Relaxed structures from a DFT study of As on Si's site in SiC (P63mc)

They can include metastable forms and reference structures, such as a clean host or a free molecule. Learned potentials proposed many of the starting structures, and made any amorphous part.

A periodic cell (AsC48Si47, net moment 1 μB), relaxed in DD-RSH-CAM:
96
Lattice="0 0 10.0772 9.2335 5.3309 0 0 10.6619 0" pbc="T T T"
Si 1.542 2.693 0.002
Si 6.133 5.322 0.002
Si 1.564 7.978 0
Si 7.691 8.027 0.001
Si 3.104 10.652 0.002
Si 7.677 13.313 0.001
C 0.001 0.001 1.927
C 1.538 2.666 1.887
C 4.616 2.664 1.885
C 0 5.333 1.885
C 3.077 5.329 1.885
C 6.154 5.33 1.887
C 1.541 7.996 1.886
C 4.618 7.995 1.886
C 7.694 7.998 1.886
C 3.078 10.662 1.887
C 6.154 10.663 1.885
C 7.695 13.327 1.886
Si 3.078 1.778 2.527
Si 1.538 4.446 2.524
Si 4.611 4.439 2.525
Si 7.673 4.43 2.535
Si 0 7.106 2.526
Si 3.082 7.102 2.524
Si 6.152 7.108 2.526
Si 9.232 7.131 2.537
Si 1.558 9.762 2.538
Si 4.62 9.771 2.524
Si 7.692 9.78 2.524
Si 6.151 12.436 2.525
C 0 1.779 4.419
C 3.076 1.777 4.417
C 1.539 4.445 4.413
C 4.616 4.442 4.414
C 7.695 4.443 4.416
C 0.001 7.109 4.416
C 3.08 7.106 4.414
C 6.155 7.108 4.417
C 1.54 9.775 4.42
C 4.619 9.774 4.413
C 7.693 9.777 4.414
C 6.156 12.439 4.414
Si -0.001 0 5.038
Si 1.54 2.672 5.041
Si 4.618 2.666 5.041
Si 0.001 5.33 5.041
Si 3.078 5.33 5.041
Si 6.154 5.329 5.04
Si 1.545 7.994 5.041
Si 4.616 7.999 5.041
Si 7.693 8.003 5.041
Si 3.085 10.661 5.041
Si 6.155 10.663 5.041
Si 7.693 13.326 5.039
C 1.535 2.666 6.927
C 4.612 2.663 6.927
C 3.076 5.329 6.928
C 6.15 5.328 6.925
C 9.229 5.329 6.936
C 1.54 7.991 6.924
C 4.614 7.993 6.928
C 7.689 7.999 6.925
C 3.077 10.66 6.927
C 6.153 10.662 6.928
C 9.229 10.661 6.927
C 7.69 13.325 6.925
Si 1.547 0.893 7.53
Si 3.08 3.552 7.549
Si 6.152 3.552 7.543
Si 1.537 6.218 7.549
Si 7.683 6.23 7.525
Si 0.004 8.87 7.525
Si 3.078 8.883 7.544
Si 6.154 8.884 7.55
Si 9.231 8.886 7.544
Si 4.617 11.554 7.549
Si 4.617 6.219 7.552
Si 7.695 11.551 7.552
C 1.573 0.908 9.439
C 0.002 3.558 9.447
C 3.082 3.555 9.449
C 6.159 3.556 9.446
C 1.543 6.216 9.447
C 7.665 6.245 9.436
C 0.008 8.847 9.436
C 3.083 8.885 9.447
C 6.155 8.89 9.448
C 4.621 11.554 9.449
C 4.619 6.22 9.451
C 7.698 11.552 9.45
Si 4.616 2.666 10.073
Si 0.001 5.335 10.074
Si 3.079 5.33 10.074
As 9.232 5.331 10.075
Si 4.621 7.995 10.074
Si 6.157 10.664 10.074

A periodic cell (AsC48Si47, charge -1), relaxed in DD-RSH-CAM:
96
Lattice="0 0 10.0772 9.2335 5.3309 0 0 10.6619 0" pbc="T T T"
Si 1.506 2.669 0.026
Si 4.612 2.668 -0.001
Si 3.07 5.334 0
Si 4.623 8 -0.001
Si 7.73 7.997 0.025
Si 6.162 10.667 0
As 9.229 5.743 0.159
C 1.566 2.681 1.909
C 0 5.331 1.89
C 3.081 5.336 1.889
C 6.16 5.331 1.891
C 1.544 7.99 1.89
C 4.614 7.996 1.888
C 7.67 8.013 1.907
C 3.074 10.66 1.889
C 6.154 10.667 1.888
C 4.62 13.328 1.889
C 7.692 13.322 1.889
C 0.002 10.615 2.023
Si -0.001 1.793 2.463
Si 3.079 1.784 2.524
Si 1.545 4.445 2.525
Si 4.61 4.44 2.518
Si 3.078 7.106 2.513
Si 6.149 7.116 2.523
Si 1.552 9.743 2.546
Si 4.622 9.77 2.516
Si 7.685 9.779 2.525
Si 6.154 12.439 2.512
Si 9.232 12.445 2.519
Si 7.679 15.075 2.544
C 3.078 1.777 4.418
C 4.607 4.441 4.411
C 7.683 4.442 4.431
C 1.536 4.453 4.418
C -0.001 7.117 4.417
C 3.077 7.111 4.414
C 6.152 7.108 4.417
C 9.231 7.121 4.403
C 1.548 9.774 4.432
C 4.623 9.773 4.41
C 7.695 9.784 4.418
C 6.154 12.443 4.414
Si -0.001 0.013 5.034
Si 1.532 2.67 5.03
Si 4.615 2.667 5.04
Si 0 5.342 5.04
Si 3.075 5.336 5.04
Si 6.144 5.331 5.034
Si 1.54 7.999 5.049
Si 4.618 7.998 5.04
Si 7.7 8.002 5.03
Si 3.089 10.662 5.035
Si 6.158 10.667 5.04
Si 7.693 13.331 5.048
C 0 0.005 6.93
C 1.54 2.674 6.919
C 4.615 2.67 6.929
C 0.001 5.341 6.924
C 3.076 5.335 6.928
C 6.143 5.332 6.912
C 1.54 8.002 6.931
C 4.618 8.002 6.929
C 7.691 8.006 6.919
C 3.09 10.663 6.913
C 6.159 10.668 6.928
C 7.695 13.334 6.931
Si 7.681 6.223 7.525
Si 1.553 11.553 7.528
Si 0 3.564 7.554
Si 3.076 3.559 7.571
Si 6.157 3.559 7.56
Si 1.538 6.228 7.567
Si 4.615 6.225 7.56
Si 0.002 8.889 7.597
Si 3.079 8.89 7.561
Si 6.158 8.892 7.571
Si 4.621 11.555 7.561
Si 7.698 11.56 7.568
C 0.001 3.58 9.436
C 7.585 6.253 9.392
C 1.648 11.584 9.399
C 3.076 3.563 9.462
C 6.156 3.554 9.454
C 1.546 6.222 9.46
C 4.61 6.225 9.456
C 0.005 8.872 9.454
C 3.082 8.883 9.454
C 6.16 8.897 9.462
C 4.629 11.557 9.456
C 7.693 11.558 9.46
Si 0.001 5.342 10.072
Si 6.128 5.319 10.074
Si 1.519 8.014 10.071
Si 3.107 10.649 10.074
Si 7.719 13.347 10.071
